Relaxed structures: F-43m GaSb(110) on P4mm PbTiO3(100)

2 cells of GaSb(110) on 3 of PbTiO3(100), with [1-10] along [001]; the film is strained by −4.3% and −4.4% in the plane and +3.0% along its normal. The learned potential PET-MAD placed the film on the substrate, for up to three pairs of terminations. DFT then relaxed up to 6 Å on each side of the interface, with the rest of the substrate held and the rest of the film rigid, and the same atoms of each slab alone.

The interface (22 Ga, 45 O, 15 Pb, 22 Sb and 15 Ti atoms), relaxed in r2SCAN+rVV10:
119
Lattice="0 4.1329 0 -11.686 0 0 0 0 56" pbc="T T F"
O -9.741 2.581 6.62
O -5.845 2.581 6.62
O -1.95 2.581 6.62
Pb -11.676 3.959 6.632
Pb -7.781 3.959 6.632
Pb -3.886 3.959 6.632
O -9.745 0.439 8.481
O -5.849 0.439 8.481
O -1.954 0.439 8.481
Ti -9.734 2.214 8.468
Ti -5.839 2.214 8.468
Ti -1.944 2.214 8.468
O -7.793 2.579 8.5
O -3.898 2.579 8.5
O -0.002 2.579 8.5
O -9.742 2.558 10.472
O -5.847 2.558 10.472
O -1.951 2.558 10.472
Pb -11.678 4.118 10.496
Pb -7.783 4.118 10.496
Pb -3.887 4.118 10.496
O -9.738 0.443 12.406
O -5.843 0.443 12.406
O -1.948 0.443 12.406
Ti -9.738 2.231 12.406
Ti -5.843 2.231 12.406
Ti -1.948 2.231 12.406
O -7.791 2.542 12.406
O -3.895 2.542 12.406
O 0 2.542 12.406
Pb -7.791 0.016 14.354
Pb -3.895 0.016 14.354
Pb 0 0.016 14.354
O -9.738 2.542 14.354
O -5.843 2.542 14.354
O -1.948 2.542 14.354
O -9.738 0.443 16.302
O -5.843 0.443 16.302
O -1.948 0.443 16.302
Ti -9.738 2.231 16.302
Ti -5.843 2.231 16.302
Ti -1.948 2.231 16.302
O -7.791 2.542 16.302
O -3.895 2.542 16.302
O 0 2.542 16.302
Pb -7.791 0.016 18.249
Pb -3.895 0.016 18.249
Pb 0 0.016 18.249
O -9.738 2.542 18.249
O -5.843 2.542 18.249
O -1.948 2.542 18.249
O -9.703 0.458 20.204
O -5.853 0.453 20.184
O -1.964 0.462 20.198
Ti -9.756 2.235 20.174
Ti -5.826 2.221 20.169
Ti -1.925 2.235 20.19
O -11.679 2.53 20.172
O -7.786 2.564 20.183
O -3.908 2.55 20.202
Pb -7.848 0.032 22.108
O -9.701 2.569 22.121
O -1.962 2.561 22.131
Pb -3.77 0.067 22.208
O -5.918 2.443 22.184
Pb -11.639 0.079 22.348
O -3.958 2.519 23.919
O -9.7 0.464 23.973
O -1.956 0.468 24.015
Ti -9.61 2.216 24.015
Ti -1.876 2.234 24.026
Ti -5.822 2.274 24
O -7.743 2.507 24.109
O -0.016 2.49 24.066
O -5.766 0.485 24.617
Ga -4.994 0.447 26.424
Sb -3.409 2.519 26.624
Sb -9.859 2.598 26.804
Ga -11.179 0.534 27.47
Sb -6.641 0.457 28.69
Ga -8.216 2.524 28.883
Ga -2.701 2.522 29.132
Sb -1.174 0.457 29.356
Ga -5.561 0.469 31.151
Sb -9.613 2.531 31.171
Ga -11.162 0.465 31.336
Sb -4.044 2.535 31.331
Sb -6.83 0.464 33.477
Sb -0.987 0.464 33.477
Ga -8.364 2.532 33.477
Ga -2.521 2.532 33.477
Ga -11.286 0.465 35.703
Ga -5.443 0.465 35.703
Sb -9.751 2.531 35.702
Sb -3.908 2.531 35.702
Sb -6.83 0.464 37.928
Sb -0.987 0.464 37.928
Ga -8.364 2.532 37.928
Ga -2.521 2.532 37.928
Ga -11.286 0.465 40.153
Ga -5.443 0.465 40.153
Sb -9.751 2.531 40.153
Sb -3.908 2.531 40.153
Sb -6.83 0.464 42.378
Sb -0.987 0.464 42.378
Ga -8.364 2.532 42.378
Ga -2.521 2.532 42.378
Ga -11.265 0.47 44.57
Ga -5.422 0.47 44.57
Sb -9.722 2.536 44.637
Sb -3.879 2.536 44.637
Sb -6.831 0.479 46.772
Sb -0.988 0.479 46.772
Ga -8.393 2.545 46.953
Ga -2.55 2.545 46.953
Ga -10.795 0.466 48.552
Ga -4.952 0.466 48.552
Sb -9.494 2.533 49.38
Sb -3.651 2.533 49.38

The strained slab of F-43m GaSb(110) alone (22 Ga and 22 Sb atoms), relaxed in r2SCAN+rVV10:
44
Lattice="0 4.1329 0 -11.686 0 0 0 0 36" pbc="T T F"
Sb -9.475 2.521 6.53
Sb -3.633 2.521 6.53
Ga -10.784 0.455 7.358
Ga -4.941 0.455 7.358
Ga -8.382 2.524 8.968
Ga -2.539 2.524 8.967
Sb -6.816 0.458 9.151
Sb -0.973 0.458 9.151
Sb -9.7 2.522 11.28
Sb -3.857 2.522 11.28
Ga -11.245 0.456 11.358
Ga -5.402 0.456 11.358
Sb -6.81 0.453 13.548
Sb -0.967 0.453 13.548
Ga -8.345 2.521 13.549
Ga -2.502 2.521 13.549
Ga -11.266 0.454 15.774
Ga -5.423 0.454 15.774
Sb -9.732 2.519 15.774
Sb -3.889 2.519 15.774
Sb -6.81 0.453 17.999
Sb -0.967 0.453 17.999
Ga -8.345 2.521 17.999
Ga -2.502 2.521 17.999
Ga -11.266 0.454 20.224
Ga -5.423 0.454 20.224
Sb -9.732 2.519 20.224
Sb -3.889 2.519 20.224
Sb -6.81 0.453 22.449
Sb -0.967 0.453 22.449
Ga -8.345 2.521 22.449
Ga -2.502 2.521 22.449
Ga -11.245 0.458 24.641
Ga -5.402 0.458 24.641
Sb -9.703 2.525 24.708
Sb -3.86 2.525 24.708
Sb -6.812 0.467 26.843
Sb -0.969 0.467 26.843
Ga -8.373 2.534 27.024
Ga -2.53 2.534 27.024
Ga -10.776 0.455 28.624
Ga -4.933 0.455 28.624
Sb -9.475 2.522 29.451
Sb -3.632 2.522 29.451

The interface (22 Ga, 45 O, 15 Pb, 22 Sb and 15 Ti atoms), relaxed in r2SCAN+rVV10:
119
Lattice="0 4.1329 0 -11.686 0 0 0 0 57.6" pbc="T T F"
O -11.683 2.51 6.991
O -7.788 2.51 6.991
O -3.892 2.51 6.991
O -9.738 0.468 7.101
O -5.842 0.468 7.101
O -1.947 0.468 7.101
Ti -9.741 2.236 7.18
Ti -5.845 2.236 7.18
Ti -1.95 2.236 7.18
Pb -7.791 0.076 8.844
Pb -3.896 0.076 8.844
Pb 0 0.076 8.844
O -9.738 2.512 8.989
O -5.843 2.512 8.989
O -1.948 2.512 8.989
O -9.74 0.462 10.955
O -5.844 0.462 10.955
O -1.949 0.462 10.955
Ti -9.745 2.227 10.975
Ti -5.849 2.227 10.975
Ti -1.954 2.227 10.975
O -7.79 2.549 10.952
O -3.894 2.549 10.952
O 0.001 2.549 10.952
Pb -7.791 0.016 12.888
Pb -3.895 0.016 12.888
Pb 0 0.016 12.888
O -9.738 2.542 12.888
O -5.843 2.542 12.888
O -1.948 2.542 12.888
O -9.738 0.443 14.836
O -5.843 0.443 14.836
O -1.948 0.443 14.836
Ti -9.738 2.231 14.836
Ti -5.843 2.231 14.836
Ti -1.948 2.231 14.836
O -7.791 2.542 14.836
O -3.895 2.542 14.836
O 0 2.542 14.836
Pb -7.791 0.016 16.784
Pb -3.895 0.016 16.784
Pb 0 0.016 16.784
O -9.738 2.542 16.784
O -5.843 2.542 16.784
O -1.948 2.542 16.784
O -9.738 0.443 18.731
O -5.843 0.443 18.731
O -1.948 0.443 18.731
Ti -9.738 2.231 18.731
Ti -5.843 2.231 18.731
Ti -1.948 2.231 18.731
O -7.791 2.542 18.731
O -3.895 2.542 18.731
O 0 2.542 18.731
Pb -11.682 4.128 20.646
Pb -3.9 4.121 20.648
O -5.846 2.55 20.67
O -9.734 2.551 20.668
O -1.949 2.552 20.663
Pb -7.786 4.123 20.653
O -11.684 2.577 22.624
O -7.792 2.572 22.648
O -3.894 2.562 22.632
O -9.743 0.433 22.665
O -5.854 0.429 22.666
O -1.935 0.427 22.653
Ti -9.738 2.215 22.666
Ti -5.841 2.21 22.677
Ti -1.945 2.211 22.655
O -9.758 2.574 24.519
O -5.839 2.564 24.531
O -1.931 2.566 24.504
Pb -7.774 3.951 24.529
Pb -3.873 3.954 24.518
Pb -0.015 3.965 24.502
Sb -9.532 2.151 27.608
Sb -3.827 2.133 27.677
Ga -10.862 0.085 28.438
Ga -5.143 0.065 28.501
Ga -8.557 2.146 30.114
Ga -2.654 2.155 30.08
Sb -1.074 0.088 30.228
Sb -6.986 0.08 30.313
Sb -9.853 2.148 32.426
Sb -3.973 2.149 32.4
Ga -11.396 0.082 32.478
Ga -5.523 0.083 32.491
Sb -6.945 0.083 34.681
Sb -1.102 0.083 34.681
Ga -8.48 2.15 34.681
Ga -2.637 2.15 34.681
Ga -11.401 0.084 36.906
Ga -5.558 0.084 36.906
Sb -9.867 2.149 36.906
Sb -4.024 2.149 36.906
Sb -6.945 0.083 39.131
Sb -1.102 0.083 39.131
Ga -8.48 2.15 39.131
Ga -2.637 2.15 39.131
Ga -11.401 0.084 41.356
Ga -5.558 0.084 41.356
Sb -9.867 2.149 41.356
Sb -4.024 2.149 41.356
Sb -6.945 0.083 43.581
Sb -1.102 0.083 43.581
Ga -8.48 2.15 43.581
Ga -2.637 2.15 43.581
Ga -11.381 0.088 45.773
Ga -5.538 0.088 45.773
Sb -9.838 2.155 45.841
Sb -3.995 2.155 45.841
Sb -6.947 0.097 47.975
Sb -1.104 0.097 47.975
Ga -8.508 2.163 48.157
Ga -2.665 2.163 48.157
Ga -10.911 0.085 49.756
Ga -5.068 0.085 49.756
Sb -9.61 2.151 50.584
Sb -3.767 2.151 50.584
